Relaxed structures: R-3m NaLuS2(10-14) on I-42d CuGaS2(110)

4 cells of NaLuS2(10-14) on 3 of CuGaS2(110), with [1-210] along [1-10]; the film is strained by −0.9% and −2.9% in the plane and +1.0% along its normal. The learned potential PET-MAD placed the film on the substrate, for up to three pairs of terminations. DFT then relaxed up to 6 Å on each side of the interface, with the rest of the substrate held and the rest of the film rigid, and the same atoms of each slab alone.

The interface (36 Cu, 36 Ga, 28 Lu, 28 Na and 128 S atoms), relaxed in r2SCAN+rVV10:
256
Lattice="4.3727 6.0972 0 -14.9392 6.0972 0 0 0 53.76" pbc="T T F"
S -3.189 2.336 6.723
S -11.691 8.434 6.723
S -5.254 8.434 6.723
S -7.486 5.406 7.047
S -1.048 5.406 7.047
S -9.55 11.504 7.047
Cu -7.807 3.237 7.576
Cu -1.369 3.237 7.576
Ga -12.011 6.47 7.568
Ga -5.573 6.471 7.568
Ga 0.864 6.471 7.568
Cu -9.871 9.334 7.576
Cu -4.084 2.87 8.744
Cu -12.586 8.968 8.744
Cu -6.149 8.968 8.744
S -10.68 5.25 8.922
S -4.242 5.25 8.922
S 2.195 5.25 8.922
Ga -8.563 6.092 8.92
Ga -2.126 6.092 8.92
Ga 4.312 6.092 8.92
S 0.088 2.283 8.955
S -8.414 8.38 8.955
S -1.976 8.38 8.955
S -3.174 2.287 10.789
Ga -7.451 3.061 10.799
Ga -1.013 3.061 10.799
S -7.455 5.346 10.806
S -1.018 5.346 10.806
Cu -11.732 6.092 10.784
Cu -5.294 6.093 10.784
Cu 1.143 6.093 10.784
S -11.676 8.384 10.789
S -5.239 8.384 10.789
Ga -9.515 9.158 10.799
S -9.52 11.443 10.806
Cu 0 0 12.675
S 0.029 2.285 12.676
Ga -4.251 3.049 12.675
Ga 2.186 3.049 12.675
S -10.657 5.336 12.673
S -4.219 5.337 12.673
S 2.218 5.337 12.673
Cu -8.502 6.097 12.675
Cu -2.065 6.097 12.675
S -8.472 8.382 12.676
S -2.035 8.382 12.676
Ga -6.316 9.146 12.675
S -7.44 5.334 14.549
S -1.003 5.334 14.549
S -9.505 11.431 14.549
S -3.187 2.288 14.552
Cu -7.47 3.049 14.551
Cu -1.032 3.049 14.551
Ga -11.721 6.097 14.551
Ga -5.283 6.097 14.551
Ga 1.154 6.097 14.551
S -11.689 8.385 14.552
S -5.252 8.385 14.552
Cu -9.534 9.146 14.551
Ga 0 0 16.426
S 0.031 2.288 16.425
Cu -4.251 3.049 16.426
Cu 2.186 3.049 16.426
S -10.659 5.334 16.428
S -4.221 5.334 16.428
S 2.216 5.334 16.428
Ga -8.502 6.097 16.426
Ga -2.065 6.097 16.426
S -8.47 8.385 16.425
S -2.033 8.385 16.425
Cu -6.316 9.146 16.426
S -3.189 2.285 18.3
Ga -7.47 3.049 18.302
Ga -1.032 3.049 18.302
S -7.438 5.337 18.304
S -1.001 5.337 18.304
Cu -11.721 6.097 18.302
Cu -5.283 6.097 18.302
Cu 1.154 6.097 18.302
S -11.691 8.382 18.3
S -5.254 8.382 18.3
Ga -9.534 9.146 18.302
S -9.503 11.434 18.304
Cu 0 0 20.178
S 0.029 2.285 20.18
Ga -4.251 3.049 20.178
Ga 2.186 3.049 20.178
S -10.657 5.336 20.176
S -4.219 5.337 20.176
S 2.218 5.337 20.176
Cu -8.502 6.097 20.178
Cu -2.065 6.097 20.178
S -8.472 8.382 20.18
S -2.035 8.382 20.18
Ga -6.316 9.146 20.178
S -3.187 2.288 22.055
Cu -7.47 3.049 22.054
Cu -1.032 3.049 22.054
S -7.44 5.334 22.052
S -1.003 5.334 22.052
Ga -11.721 6.097 22.054
Ga -5.283 6.097 22.054
Ga 1.154 6.097 22.054
S -11.689 8.385 22.055
S -5.252 8.385 22.055
Cu -9.534 9.146 22.054
S -9.505 11.431 22.052
S -2.006 8.383 23.84
S 0.097 2.258 23.883
Cu -4.273 3.065 23.874
S -4.203 5.313 23.863
S 2.28 5.262 23.873
Ga -2.09 6.126 23.886
Cu -6.365 9.182 23.909
S -10.702 5.375 23.984
Ga -8.509 6.093 23.958
S -8.527 8.409 23.991
Ga -10.516 12.159 24.004
Cu -12.664 9.065 24.08
Cu 1.049 6.168 25.485
Ga -1.137 3.134 25.57
S -5.145 8.297 25.642
S -3.224 2.305 25.718
S -1.044 5.381 25.75
Ga -3.024 9.107 25.731
S -7.333 5.279 25.753
Cu -5.206 6.038 25.757
Cu -11.752 6.091 25.945
Ga -9.54 9.144 25.939
S -9.557 11.455 26.043
S -11.727 8.395 26.111
S -0.174 2.433 27.498
S 1.893 5.608 27.49
S -1.926 8.304 27.544
Ga -6.077 9.082 27.52
Ga -4.277 3.214 27.551
S -10.438 5.222 27.628
S -4.158 5.386 27.614
S -8.208 8.193 27.577
Ga 1.874 3.411 27.696
Cu -0.339 0.171 27.78
Cu -8.217 5.854 27.794
Cu -2.005 6.024 27.796
S -5.136 8.303 29.548
S -7.251 5.211 29.839
S -3.595 2.585 29.929
Lu 1.258 6.055 30.02
Lu -0.962 3.003 30.06
S 1.686 3.405 30.094
Lu -9.814 4.794 30.144
S -1.389 5.637 30.089
S -0.556 0.433 30.227
Na -4.462 5.528 30.194
Na -12.829 6.826 30.167
Lu -7.668 7.761 30.187
Na -2.308 8.562 30.154
Na -10.599 9.998 30.277
S -10.215 7.352 30.405
S -7.99 10.339 30.425
S -1.115 3.115 32.744
S -9.664 4.631 32.844
Lu -1.499 5.713 32.832
S 1.082 6.172 32.751
S -7.469 7.68 32.848
Lu -3.698 2.66 32.913
Na -6.941 4.985 32.857
Na -0.5 0.374 32.992
Na 1.69 3.419 32.986
S -4.121 5.274 32.987
Lu -10.098 7.248 32.993
Na -4.748 8.04 32.995
S -1.933 8.33 32.978
Lu -7.899 10.299 32.987
S -12.696 6.813 33.105
S -10.513 9.857 33.115
S -3.706 2.664 35.624
S -1.519 5.712 35.624
S -10.082 7.237 35.624
S -7.896 10.285 35.624
Na -0.941 2.999 35.731
Na -9.504 4.523 35.731
Lu -4.129 5.286 35.731
Na 1.246 6.048 35.731
Lu -12.692 6.81 35.731
Na -7.317 7.572 35.731
Lu -1.943 8.335 35.731
Lu -10.506 9.859 35.731
S -0.362 0.286 35.839
S 1.824 3.335 35.839
S -6.739 4.859 35.839
S -4.552 7.908 35.839
S -4.132 5.278 38.416
S -12.695 6.802 38.416
S -1.946 8.327 38.416
S -10.509 9.851 38.416
Lu -0.366 0.279 38.523
Na -3.554 2.565 38.523
Lu 1.821 3.327 38.523
Lu -6.742 4.851 38.523
Na -1.367 5.613 38.523
Na -9.93 7.137 38.523
Lu -4.556 7.9 38.523
Na -7.744 10.186 38.523
S -0.789 2.901 38.631
S -9.352 4.425 38.631
S 1.397 5.949 38.631
S -7.165 7.474 38.631
S -0.369 0.271 41.208
S 1.818 3.319 41.208
S -6.745 4.844 41.208
S -4.559 7.892 41.208
Lu -0.792 2.893 41.315
Lu -9.355 4.417 41.315
Na -3.98 5.179 41.315
Lu 1.394 5.941 41.315
Na -12.543 6.703 41.315
Lu -7.169 7.466 41.315
Na -1.794 8.227 41.315
Na -10.357 9.752 41.315
S -3.402 2.466 41.423
S -1.215 5.515 41.423
S -9.778 7.039 41.423
S -7.592 10.088 41.423
S -0.789 2.895 44.008
S -9.352 4.419 44.008
S 1.398 5.943 44.008
S -7.165 7.468 44.008
Na -0.232 0.185 44.136
Lu -3.385 2.447 44.117
Na 1.955 3.234 44.136
Na -6.608 4.758 44.136
S -3.834 5.079 44.131
Lu -1.199 5.496 44.117
S -12.397 6.604 44.131
Lu -9.762 7.02 44.117
Na -4.422 7.807 44.136
S -1.648 8.128 44.131
S -10.211 9.652 44.131
Lu -7.575 10.069 44.117
Lu -3.924 5.143 46.712
Lu -12.487 6.667 46.712
Lu -1.737 8.191 46.712
Lu -10.3 9.715 46.712
S -3.471 2.51 46.798
S -1.285 5.559 46.798
S -9.847 7.083 46.798
S -7.661 10.132 46.798
Na -0.638 2.787 46.923
Na -9.201 4.312 46.923
Na 1.548 5.836 46.923
Na -7.015 7.36 46.923
S -0.052 0.058 47.07
S 2.135 3.107 47.07
S -6.428 4.631 47.07
S -4.242 7.679 47.07

The strained slab of R-3m NaLuS2(10-14) alone (28 Lu, 28 Na and 56 S atoms), relaxed in r2SCAN+rVV10:
112
Lattice="4.3727 6.0972 0 -14.9392 6.0972 0 0 0 30.24" pbc="T T F"
S -0.7 0.515 6.579
S 1.487 3.564 6.579
S -7.076 5.089 6.578
S -4.889 8.137 6.579
Na -4.296 5.403 6.697
Na -12.859 6.927 6.697
Na -2.109 8.451 6.697
Na -10.672 9.975 6.697
S -3.642 2.625 6.839
S -1.456 5.674 6.838
S -10.018 7.198 6.838
S -7.832 10.247 6.838
Lu -1.017 3.051 6.933
Lu -9.58 4.576 6.933
Lu 1.169 6.099 6.933
Lu -7.393 7.624 6.933
Na -0.507 0.377 9.496
Lu -3.729 2.687 9.528
S -1.103 3.112 9.506
Na 1.68 3.426 9.497
S -9.665 4.637 9.506
Na -6.882 4.951 9.496
Lu -1.543 5.736 9.528
S 1.084 6.161 9.506
Lu -10.106 7.261 9.528
S -7.479 7.686 9.506
Na -4.696 7.999 9.498
Lu -7.919 10.309 9.528
S -4.129 5.283 9.639
S -12.692 6.807 9.639
S -1.943 8.332 9.639
S -10.506 9.856 9.639
S -3.716 2.671 12.222
S -1.529 5.72 12.222
S -10.092 7.244 12.222
S -7.906 10.293 12.222
Na -0.951 3.006 12.329
Na -9.514 4.531 12.329
Lu -4.139 5.293 12.329
Na 1.236 6.055 12.329
Lu -12.702 6.817 12.329
Na -7.327 7.579 12.329
Lu -1.953 8.342 12.329
Lu -10.515 9.866 12.329
S -0.372 0.294 12.437
S 1.814 3.342 12.437
S -6.749 4.867 12.437
S -4.562 7.915 12.437
S -4.142 5.285 15.014
S -12.705 6.81 15.014
S -1.956 8.334 15.014
S -10.519 9.858 15.014
Lu -0.376 0.286 15.121
Na -3.564 2.572 15.121
Lu 1.811 3.335 15.121
Lu -6.752 4.859 15.121
Na -1.377 5.621 15.121
Na -9.94 7.145 15.121
Lu -4.566 7.907 15.121
Na -7.754 10.193 15.121
S -0.799 2.908 15.229
S -9.361 4.432 15.229
S 1.388 5.957 15.229
S -7.175 7.481 15.229
S -0.379 0.278 17.805
S 1.808 3.327 17.805
S -6.755 4.851 17.805
S -4.569 7.9 17.805
Lu -0.802 2.9 17.912
Lu -9.365 4.424 17.912
Na -3.99 5.186 17.912
Lu 1.384 5.949 17.912
Na -12.553 6.71 17.912
Lu -7.179 7.473 17.912
Na -1.804 8.235 17.912
Na -10.367 9.759 17.912
S -3.412 2.474 18.02
S -1.225 5.522 18.02
S -9.788 7.046 18.02
S -7.602 10.095 18.02
S -0.799 2.902 20.606
S -9.361 4.426 20.606
S 1.388 5.951 20.606
S -7.175 7.475 20.606
Na -0.241 0.192 20.734
Lu -3.395 2.455 20.715
Na 1.945 3.241 20.734
Na -6.618 4.765 20.734
S -3.844 5.087 20.729
Lu -1.209 5.503 20.715
S -12.407 6.611 20.729
Lu -9.771 7.028 20.715
Na -4.432 7.814 20.734
S -1.658 8.135 20.729
S -10.221 9.659 20.729
Lu -7.585 10.076 20.715
Lu -3.934 5.15 23.309
Lu -12.497 6.674 23.309
Lu -1.747 8.198 23.309
Lu -10.31 9.723 23.309
S -3.481 2.517 23.396
S -1.295 5.566 23.396
S -9.857 7.09 23.396
S -7.671 10.139 23.396
Na -0.648 2.795 23.521
Na -9.211 4.319 23.521
Na 1.538 5.843 23.521
Na -7.024 7.368 23.521
S -0.062 0.065 23.668
S 2.125 3.114 23.668
S -6.438 4.638 23.668
S -4.252 7.687 23.668
